Relaxed structures: amorphous Y0.7Mg0.3O1.35 on 4H-SiC

The learned potential PET-MAD made the insulator by melting and quenching. DFT then relaxed each cell, the stacks only partly.

A periodic stack with two interfaces, and hydrogen caps where the channel is cut (C120H24Mg12O66Si120Y28), relaxed in r2SCAN:
370
Lattice="9.2284 5.328 0 -9.2284 5.328 0 0 0 44.7149" pbc="T T T"
Si -6.215 5.309 0.011
Si 3.049 5.325 0.018
Si -4.612 7.985 -0.003
Si 6.152 5.325 0.053
Si 1.531 2.655 0.364
C -1.566 4.45 0.542
C -3.05 1.774 0.641
C -0.011 1.761 0.609
C -4.637 4.444 0.584
C 1.503 4.442 0.635
C 4.594 4.431 0.622
C -3.073 7.107 0.59
C 0.016 7.103 0.583
C 3.096 7.092 0.623
C 1.507 9.746 0.629
C -1.543 9.758 0.638
C -6.15 7.098 0.654
Si -3.072 1.78 2.506
Si -0.01 1.768 2.541
Si -4.616 4.437 2.484
Si -1.552 4.445 2.468
Si 4.616 4.44 2.512
Si -3.07 7.104 2.486
Si 0 7.105 2.481
Si 3.084 7.104 2.5
Si -1.535 9.759 2.51
Si 1.53 9.754 2.508
Si 1.529 4.448 2.552
Si -6.145 7.099 2.559
C -1.538 0.888 3.142
C 1.538 0.888 3.142
C -6.152 3.552 3.142
C -3.076 3.552 3.142
C 0 3.552 3.142
C 3.076 3.552 3.142
C 6.152 3.552 3.142
C -4.614 6.216 3.142
C -1.538 6.216 3.142
C 1.538 6.216 3.142
C 4.614 6.216 3.142
C 0 8.88 3.142
Si -1.538 0.888 5.036
Si 1.538 0.888 5.036
Si -6.152 3.552 5.036
Si -3.076 3.552 5.036
Si 0 3.552 5.036
Si 3.076 3.552 5.036
Si 6.152 3.552 5.036
Si -4.614 6.216 5.036
Si -1.538 6.216 5.036
Si 1.538 6.216 5.036
Si 4.614 6.216 5.036
Si 0 8.88 5.036
C -3.076 1.776 5.666
C 0 1.776 5.666
C 3.076 1.776 5.666
C -7.69 4.44 5.666
C -4.614 4.44 5.666
C -1.538 4.44 5.666
C 1.538 4.44 5.666
C 4.614 4.44 5.666
C 7.69 4.44 5.666
C -3.076 7.104 5.666
C 0 7.104 5.666
C 3.076 7.104 5.666
Si -3.076 1.776 7.554
Si 0 1.776 7.554
Si 3.076 1.776 7.554
Si -7.69 4.44 7.554
Si -4.614 4.44 7.554
Si -1.538 4.44 7.554
Si 1.538 4.44 7.554
Si 4.614 4.44 7.554
Si 7.69 4.44 7.554
Si -3.076 7.104 7.554
Si 0 7.104 7.554
Si 3.076 7.104 7.554
C 0 0 8.178
C -4.614 2.664 8.178
C -1.538 2.664 8.178
C 1.538 2.664 8.178
C 4.614 2.664 8.178
C -6.152 5.328 8.178
C -3.076 5.328 8.178
C 0 5.328 8.178
C 3.076 5.328 8.178
C 6.152 5.328 8.178
C -1.538 7.992 8.178
C 1.538 7.992 8.178
Si 0 0 10.071
Si -4.614 2.664 10.071
Si -1.538 2.664 10.071
Si 1.538 2.664 10.071
Si 4.614 2.664 10.071
Si -6.152 5.328 10.071
Si -3.076 5.328 10.071
Si 0 5.328 10.071
Si 3.076 5.328 10.071
Si 6.152 5.328 10.071
Si -1.538 7.992 10.071
Si 1.538 7.992 10.071
C -3.076 1.776 10.702
C 0 1.776 10.702
C 3.076 1.776 10.702
C -7.69 4.44 10.702
C -4.614 4.44 10.702
C -1.538 4.44 10.702
C 1.538 4.44 10.702
C 4.614 4.44 10.702
C 7.69 4.44 10.702
C -3.076 7.104 10.702
C 0 7.104 10.702
C 3.076 7.104 10.702
H -3.076 1.776 11.772
H 0 1.776 11.772
H 3.076 1.776 11.772
H -7.69 4.44 11.772
H -4.614 4.44 11.772
H -1.538 4.44 11.772
H 1.538 4.44 11.772
H 4.614 4.44 11.772
H 7.69 4.44 11.772
H -3.076 7.104 11.772
H 0 7.104 11.772
H 3.076 7.104 11.772
H -3.076 1.776 15.632
H 0 1.776 15.632
H 3.076 1.776 15.632
H -7.69 4.44 15.632
H -4.614 4.44 15.632
H -1.538 4.44 15.632
H 1.538 4.44 15.632
H 4.614 4.44 15.632
H 7.69 4.44 15.632
H -3.076 7.104 15.632
H 0 7.104 15.632
H 3.076 7.104 15.632
C -3.076 1.776 16.702
C 0 1.776 16.702
C 3.076 1.776 16.702
C -7.69 4.44 16.702
C -4.614 4.44 16.702
C -1.538 4.44 16.702
C 1.538 4.44 16.702
C 4.614 4.44 16.702
C 7.69 4.44 16.702
C -3.076 7.104 16.702
C 0 7.104 16.702
C 3.076 7.104 16.702
Si 0 0 17.333
Si -4.614 2.664 17.333
Si -1.538 2.664 17.333
Si 1.538 2.664 17.333
Si 4.614 2.664 17.333
Si -6.152 5.328 17.333
Si -3.076 5.328 17.333
Si 0 5.328 17.333
Si 3.076 5.328 17.333
Si 6.152 5.328 17.333
Si -1.538 7.992 17.333
Si 1.538 7.992 17.333
C 0 0 19.227
C -4.614 2.664 19.227
C -1.538 2.664 19.227
C 1.538 2.664 19.227
C 4.614 2.664 19.227
C -6.152 5.328 19.227
C -3.076 5.328 19.227
C 0 5.328 19.227
C 3.076 5.328 19.227
C 6.152 5.328 19.227
C -1.538 7.992 19.227
C 1.538 7.992 19.227
Si -3.076 1.776 19.85
Si 0 1.776 19.85
Si 3.076 1.776 19.85
Si -7.69 4.44 19.85
Si -4.614 4.44 19.85
Si -1.538 4.44 19.85
Si 1.538 4.44 19.85
Si 4.614 4.44 19.85
Si 7.69 4.44 19.85
Si -3.076 7.104 19.85
Si 0 7.104 19.85
Si 3.076 7.104 19.85
C -3.076 1.776 21.738
C 0 1.776 21.738
C 3.076 1.776 21.738
C -7.69 4.44 21.738
C -4.614 4.44 21.738
C -1.538 4.44 21.738
C 1.538 4.44 21.738
C 4.614 4.44 21.738
C 7.69 4.44 21.738
C -3.076 7.104 21.738
C 0 7.104 21.738
C 3.076 7.104 21.738
Si -1.538 0.888 22.369
Si 1.538 0.888 22.369
Si -6.152 3.552 22.369
Si -3.076 3.552 22.369
Si 0 3.552 22.369
Si 3.076 3.552 22.369
Si 6.152 3.552 22.369
Si -4.614 6.216 22.369
Si -1.538 6.216 22.369
Si 1.538 6.216 22.369
Si 4.614 6.216 22.369
Si 0 8.88 22.369
C -1.538 0.888 24.262
C 1.538 0.888 24.262
C -6.152 3.552 24.262
C -3.076 3.552 24.262
C 0 3.552 24.262
C 3.076 3.552 24.262
C 6.152 3.552 24.262
C -4.614 6.216 24.262
C -1.538 6.216 24.262
C 1.538 6.216 24.262
C 4.614 6.216 24.262
C 0 8.88 24.262
Si -3.08 1.78 24.881
Si 0.003 1.77 24.88
Si 3.076 1.775 24.881
Si -7.691 4.442 24.889
Si -4.609 4.446 24.919
Si -1.54 4.444 24.916
Si 1.538 4.44 24.889
Si 4.614 4.438 24.877
Si -3.07 7.098 24.922
Si 0.002 7.101 24.905
Si 3.08 7.1 24.885
Si -1.534 9.759 24.9
C 4.621 4.438 26.749
C -3.083 1.789 26.767
C 0.006 1.762 26.756
C 3.077 1.784 26.753
C -7.69 4.445 26.768
C -1.535 4.447 26.826
C 1.546 4.438 26.775
C -4.609 4.461 26.843
C 0.023 7.094 26.805
C 3.089 7.094 26.777
C -1.531 9.751 26.803
C -3.058 7.099 26.852
Si -4.623 2.674 27.397
Si -1.523 2.652 27.363
Si 1.537 2.659 27.356
Si 4.602 2.667 27.383
Si 3.09 5.309 27.377
Si 6.152 5.335 27.351
Si -6.183 5.36 27.424
Si 1.565 8.003 27.375
Si 0.005 10.648 27.414
Si -3.058 5.329 27.538
Si 0.026 5.312 27.46
Si -1.493 7.971 27.459
O -1.502 2.537 28.987
O 1.508 2.656 28.997
O 4.535 2.743 29.02
O 3.114 5.266 29.038
O -6.262 5.442 29.043
O 6.123 5.368 28.987
O 1.667 8.047 29.011
O 0.048 5.302 29.089
O -1.407 7.932 29.146
O 4.555 8.011 29.079
O 0.004 10.638 29.064
O -3.048 5.338 29.224
Y 6.104 3.585 30.288
Y -3.023 1.787 30.366
Y 0.06 1.831 30.387
Y 2.926 3.495 30.423
Y -4.925 4.606 30.4
Y 2.825 6.85 30.458
Y 0.543 9.066 30.589
Y -1.141 6.024 30.652
O 0.785 6.942 31.451
O -1.447 3 31.635
O 6.178 5.367 31.669
O 4.547 7.758 31.704
O 4.549 2.932 31.778
O -6.806 4.28 31.821
O 9.077 5.381 31.862
O -1.862 7.952 31.865
O 1.482 2.646 31.96
O 2.989 5.214 32.003
O -4.048 4.987 32.402
Mg 7.587 4.452 32.664
Mg -2.659 3.739 32.978
Mg -0.014 3.529 33.142
Mg 1.538 6.174 33.112
Mg -5.459 3.586 33.235
Y -3.621 6.959 33.173
Y -7.74 5.993 33.27
Y 4.814 5.981 33.294
Mg 2.963 3.516 33.41
O -1.387 5.218 33.388
O -5.8 6.948 33.838
O 2.846 7.288 34.08
O -3.191 2.289 34.236
O 1.314 4.564 34.235
O -0.033 1.94 34.33
O 7 4.73 34.395
O 4.224 4.506 34.81
Mg -1.681 1.17 34.914
O -7.574 5.185 35.322
O -5.03 4.204 35.413
O -3.228 7.064 35.418
Y -1.261 5.8 35.576
Y -5.646 6.33 35.89
Y 2.195 8.484 35.911
Mg 0.449 2.703 36.059
Y 2.493 5.177 36.051
Y 6.079 3.949 36.188
O 0.666 6.778 36.164
O -1.321 3.722 36.252
Y -3.613 2.829 36.398
O 2.374 2.918 36.357
O 6.983 6.169 36.833
O 3.765 7.053 36.989
O -1.614 5.921 37.847
O -1.536 8.812 37.932
O 4.7 3.867 38.008
O 1.482 9.113 38.019
O 0.335 2.213 38.073
Y 8.91 5.367 38.105
O -5.465 6.162 38.191
O 2.059 5.107 38.34
O -3.578 3.862 38.446
Y 0.107 7.233 38.388
Y -1.251 3.817 38.541
Y 2.559 2.866 38.584
Mg -3.488 5.906 38.566
Mg -5.947 4.324 38.819
Y 4.159 5.871 38.846
Mg -2.987 8.794 39.3
O 8.911 5.388 40.231
O -3.288 6.99 40.248
O -0.511 4.744 40.292
O 5.91 5.153 40.28
O 0.26 7.414 40.572
O 2.883 3.427 40.693
O -6.143 4.272 40.733
O 3.323 6.359 40.736
Y 1.454 5.218 41.233
Y 0.908 9.378 41.519
Y -1.514 6.336 41.646
Y -4.98 6.143 41.724
Y 7.511 6.201 41.762
Y 4.494 4.477 41.87
Mg 3.421 7.932 41.864
O -1.437 2.557 43.025
O 0.028 5.354 43.009
O -3.22 5.479 42.955
O -1.453 8.008 43.02
O 1.757 8.016 43.041
O -4.424 2.603 43.081
O 2.893 5.22 43.119
O 6.136 5.257 43.136
O 9.118 5.303 43.056
O -6.383 5.449 43.125
O -4.722 7.923 43.074
Si -1.548 2.669 44.627
Si -3.123 5.342 44.618
Si -0.025 5.341 44.641
Si -1.522 8.003 44.643
Si -4.571 2.645 44.67
Si 1.58 7.973 44.67
Si -0.021 10.622 44.696

A periodic stack with two interfaces, and hydrogen caps where the channel is cut (C120H24Mg12O66Si120Y28), relaxed in r2SCAN:
370
Lattice="9.2284 5.328 0 -9.2284 5.328 0 0 0 46.3581" pbc="T T T"
Si 0.042 0.047 0.015
Si -4.587 2.658 0.021
Si -1.529 2.656 0.04
Si 3.053 5.352 0.041
Si 6.115 5.334 0.108
C -6.136 7.098 0.538
C 0.03 1.81 0.644
C -7.676 4.439 0.606
C -1.546 4.439 0.602
C 4.588 4.414 0.635
C -4.599 4.463 0.553
C 1.515 4.465 0.62
C 7.708 4.489 0.633
C -3.043 7.117 0.578
C 0.003 7.095 0.586
C 3.09 7.121 0.645
C -3.07 1.783 0.67
Si -3.076 1.779 2.538
Si 0.007 1.784 2.52
Si -7.685 4.44 2.504
Si -4.612 4.448 2.483
Si -1.539 4.443 2.498
Si 1.527 4.444 2.507
Si 4.607 4.428 2.521
Si 7.697 4.448 2.519
Si -6.147 7.099 2.481
Si -3.071 7.104 2.486
Si 0.001 7.096 2.492
Si 3.078 7.107 2.52
C -1.538 0.888 3.142
C 1.538 0.888 3.142
C -6.152 3.552 3.142
C -3.076 3.552 3.142
C 0 3.552 3.142
C 3.076 3.552 3.142
C 6.152 3.552 3.142
C -4.614 6.216 3.142
C -1.538 6.216 3.142
C 1.538 6.216 3.142
C 4.614 6.216 3.142
C 0 8.88 3.142
Si -1.538 0.888 5.036
Si 1.538 0.888 5.036
Si -6.152 3.552 5.036
Si -3.076 3.552 5.036
Si 0 3.552 5.036
Si 3.076 3.552 5.036
Si 6.152 3.552 5.036
Si -4.614 6.216 5.036
Si -1.538 6.216 5.036
Si 1.538 6.216 5.036
Si 4.614 6.216 5.036
Si 0 8.88 5.036
C -3.076 1.776 5.666
C 0 1.776 5.666
C 3.076 1.776 5.666
C -7.69 4.44 5.666
C -4.614 4.44 5.666
C -1.538 4.44 5.666
C 1.538 4.44 5.666
C 4.614 4.44 5.666
C 7.69 4.44 5.666
C -3.076 7.104 5.666
C 0 7.104 5.666
C 3.076 7.104 5.666
Si -3.076 1.776 7.554
Si 0 1.776 7.554
Si 3.076 1.776 7.554
Si -7.69 4.44 7.554
Si -4.614 4.44 7.554
Si -1.538 4.44 7.554
Si 1.538 4.44 7.554
Si 4.614 4.44 7.554
Si 7.69 4.44 7.554
Si -3.076 7.104 7.554
Si 0 7.104 7.554
Si 3.076 7.104 7.554
C 0 0 8.178
C -4.614 2.664 8.178
C -1.538 2.664 8.178
C 1.538 2.664 8.178
C 4.614 2.664 8.178
C -6.152 5.328 8.178
C -3.076 5.328 8.178
C 0 5.328 8.178
C 3.076 5.328 8.178
C 6.152 5.328 8.178
C -1.538 7.992 8.178
C 1.538 7.992 8.178
Si 0 0 10.071
Si -4.614 2.664 10.071
Si -1.538 2.664 10.071
Si 1.538 2.664 10.071
Si 4.614 2.664 10.071
Si -6.152 5.328 10.071
Si -3.076 5.328 10.071
Si 0 5.328 10.071
Si 3.076 5.328 10.071
Si 6.152 5.328 10.071
Si -1.538 7.992 10.071
Si 1.538 7.992 10.071
C -3.076 1.776 10.702
C 0 1.776 10.702
C 3.076 1.776 10.702
C -7.69 4.44 10.702
C -4.614 4.44 10.702
C -1.538 4.44 10.702
C 1.538 4.44 10.702
C 4.614 4.44 10.702
C 7.69 4.44 10.702
C -3.076 7.104 10.702
C 0 7.104 10.702
C 3.076 7.104 10.702
H -3.076 1.776 11.772
H 0 1.776 11.772
H 3.076 1.776 11.772
H -7.69 4.44 11.772
H -4.614 4.44 11.772
H -1.538 4.44 11.772
H 1.538 4.44 11.772
H 4.614 4.44 11.772
H 7.69 4.44 11.772
H -3.076 7.104 11.772
H 0 7.104 11.772
H 3.076 7.104 11.772
H -3.076 1.776 15.632
H 0 1.776 15.632
H 3.076 1.776 15.632
H -7.69 4.44 15.632
H -4.614 4.44 15.632
H -1.538 4.44 15.632
H 1.538 4.44 15.632
H 4.614 4.44 15.632
H 7.69 4.44 15.632
H -3.076 7.104 15.632
H 0 7.104 15.632
H 3.076 7.104 15.632
C -3.076 1.776 16.702
C 0 1.776 16.702
C 3.076 1.776 16.702
C -7.69 4.44 16.702
C -4.614 4.44 16.702
C -1.538 4.44 16.702
C 1.538 4.44 16.702
C 4.614 4.44 16.702
C 7.69 4.44 16.702
C -3.076 7.104 16.702
C 0 7.104 16.702
C 3.076 7.104 16.702
Si 0 0 17.333
Si -4.614 2.664 17.333
Si -1.538 2.664 17.333
Si 1.538 2.664 17.333
Si 4.614 2.664 17.333
Si -6.152 5.328 17.333
Si -3.076 5.328 17.333
Si 0 5.328 17.333
Si 3.076 5.328 17.333
Si 6.152 5.328 17.333
Si -1.538 7.992 17.333
Si 1.538 7.992 17.333
C 0 0 19.227
C -4.614 2.664 19.227
C -1.538 2.664 19.227
C 1.538 2.664 19.227
C 4.614 2.664 19.227
C -6.152 5.328 19.227
C -3.076 5.328 19.227
C 0 5.328 19.227
C 3.076 5.328 19.227
C 6.152 5.328 19.227
C -1.538 7.992 19.227
C 1.538 7.992 19.227
Si -3.076 1.776 19.85
Si 0 1.776 19.85
Si 3.076 1.776 19.85
Si -7.69 4.44 19.85
Si -4.614 4.44 19.85
Si -1.538 4.44 19.85
Si 1.538 4.44 19.85
Si 4.614 4.44 19.85
Si 7.69 4.44 19.85
Si -3.076 7.104 19.85
Si 0 7.104 19.85
Si 3.076 7.104 19.85
C -3.076 1.776 21.738
C 0 1.776 21.738
C 3.076 1.776 21.738
C -7.69 4.44 21.738
C -4.614 4.44 21.738
C -1.538 4.44 21.738
C 1.538 4.44 21.738
C 4.614 4.44 21.738
C 7.69 4.44 21.738
C -3.076 7.104 21.738
C 0 7.104 21.738
C 3.076 7.104 21.738
Si -1.538 0.888 22.369
Si 1.538 0.888 22.369
Si -6.152 3.552 22.369
Si -3.076 3.552 22.369
Si 0 3.552 22.369
Si 3.076 3.552 22.369
Si 6.152 3.552 22.369
Si -4.614 6.216 22.369
Si -1.538 6.216 22.369
Si 1.538 6.216 22.369
Si 4.614 6.216 22.369
Si 0 8.88 22.369
C -1.538 0.888 24.262
C 1.538 0.888 24.262
C -6.152 3.552 24.262
C -3.076 3.552 24.262
C 0 3.552 24.262
C 3.076 3.552 24.262
C 6.152 3.552 24.262
C -4.614 6.216 24.262
C -1.538 6.216 24.262
C 1.538 6.216 24.262
C 4.614 6.216 24.262
C 0 8.88 24.262
Si -0.005 1.783 24.888
Si -4.611 4.431 24.916
Si -1.554 4.441 24.887
Si 1.532 4.435 24.879
Si 4.617 4.44 24.894
Si 7.689 4.439 24.898
Si -6.147 7.098 24.933
Si -3.064 7.089 24.927
Si -0.002 7.102 24.869
Si 3.075 7.097 24.873
Si 6.154 7.101 24.907
Si 1.535 9.765 24.89
C -0.001 7.085 26.727
C 3.067 7.065 26.74
C -0.015 1.795 26.767
C -4.624 4.39 26.831
C -1.59 4.437 26.761
C 1.509 4.421 26.755
C 4.617 4.434 26.802
C 6.155 7.089 26.814
C 1.516 9.75 26.791
C -1.538 9.761 26.792
C -6.136 7.081 26.921
C -3.037 7.062 26.855
Si -0.057 5.308 27.32
Si 1.53 7.942 27.339
Si -0.014 0.036 27.38
Si -1.546 2.7 27.417
Si 1.485 2.681 27.448
Si -6.163 5.227 27.439
Si 3.036 5.295 27.364
Si 6.164 5.316 27.422
Si 4.583 7.917 27.432
Si -4.521 8.001 27.431
Si -1.475 7.984 27.455
Si -3.105 5.263 27.552
O -0.135 5.332 28.934
O -0.014 0.172 29.019
O -1.526 2.829 29.049
O 2.926 5.272 29.015
O 1.529 7.848 28.98
O 1.464 2.703 29.094
O -6.195 5.085 29.122
O 6.17 5.304 29.106
O 4.47 7.739 29.057
O -4.35 8.063 29.089
O -1.276 8.078 29.072
O -3.198 5.117 29.222
Mg 1.352 6.097 29.808
Y -6.095 7.116 29.895
Y -1.562 1.166 30.362
Y 4.48 5.711 30.436
Y 0.821 9.32 30.366
Y -4.68 3.858 30.658
Y -1.22 4.773 30.72
Y -2.653 8.277 30.715
O 5.687 7.255 31.349
O -1.099 9.841 31.437
O 0.652 5.636 31.513
O -6.667 6.157 31.716
O 4.907 4.043 31.752
O -2.292 6.423 31.784
O 2.205 8.457 31.84
O -0.94 2.667 32.014
Y 1.082 2.14 32.65
O -4.404 4.183 32.877
Mg -2.703 2.219 33.094
Mg -6.556 4.613 33.053
Y 1.146 6.782 33.318
Mg -1.009 9.946 33.45
Mg 4.732 4.717 33.63
O -8.51 5.614 33.646
O 2.912 5.53 33.717
Mg -1.874 6.639 33.705
O 6.496 5.689 34.027
O -0.652 8.124 33.975
O -0.425 5.391 34.299
O 1.362 2.799 34.622
O -2.373 2.988 34.9
Mg -0.504 3.567 34.927
O -6.309 4.438 35.001
Y -4.067 4.44 34.996
O 4.41 3.988 35.464
O -2.971 6.384 35.458
Y 2.322 4.649 35.625
Y -7.701 6.07 35.687
O 1.554 6.74 36.012
Y 6.373 6.404 36.148
Mg 2.583 8.377 36.433
O -0.613 1.001 36.508
Y -0.634 6.111 36.498
O -4.546 2.881 36.727
O 0.26 4.11 36.694
Y -4.024 7.898 36.804
O -5.956 6.835 37.033
O -7.698 4.527 37.494
O 6.314 4.497 37.506
Mg -0.412 2.657 37.767
Y -0.705 9.715 37.856
O -0.857 7.599 38.082
O -2.01 5.014 38.231
Y -3.59 3.651 38.562
O -2.12 2.094 38.684
Y -6.707 5.943 38.832
O 0.848 2.103 39.203
O 3.607 4.28 39.222
O -3.6 7.474 39.551
Y 5.633 4.308 39.731
O -5.14 4.708 39.671
O 7.939 4.858 39.834
Y -1.668 6.516 39.839
Y -0.894 1.686 40.587
Y 2.13 3.534 40.58
Mg -4.512 6.135 40.843
O -6.281 6.898 41.332
Mg -0.901 9.299 41.501
O -0.864 7.431 41.641
O -2.861 5.518 41.706
O 0.244 3.342 42.02
O 0.011 0.266 42.092
O -2.381 2.151 42.101
O 6.319 4.137 42.157
O 2.802 4.716 42.205
Y -1.722 4.01 43.142
Y 1.63 1.22 43.274
Y -2.47 7.228 43.277
Y 4.492 4.46 43.489
Y 7.537 5.988 43.6
Y 3.146 8.597 43.578
Mg 1.452 4.581 43.668
O -6.228 5.224 44.563
O -0.125 5.189 44.61
O -2.914 5.392 44.611
O -4.46 7.962 44.604
O 0.14 0.228 44.743
O -4.569 2.651 44.728
O 1.608 2.813 44.684
O 1.631 7.979 44.717
O -1.417 8.231 44.734
O -1.559 2.543 44.756
O 2.976 5.351 44.771
O 5.959 5.358 44.836
Si 1.553 2.71 46.342
Si -6.154 5.314 46.277
Si -3.039 5.345 46.262
Si -0.035 5.319 46.263
Si -4.573 7.974 46.282
Si -1.494 8.054 46.341
Si 1.54 7.98 46.353
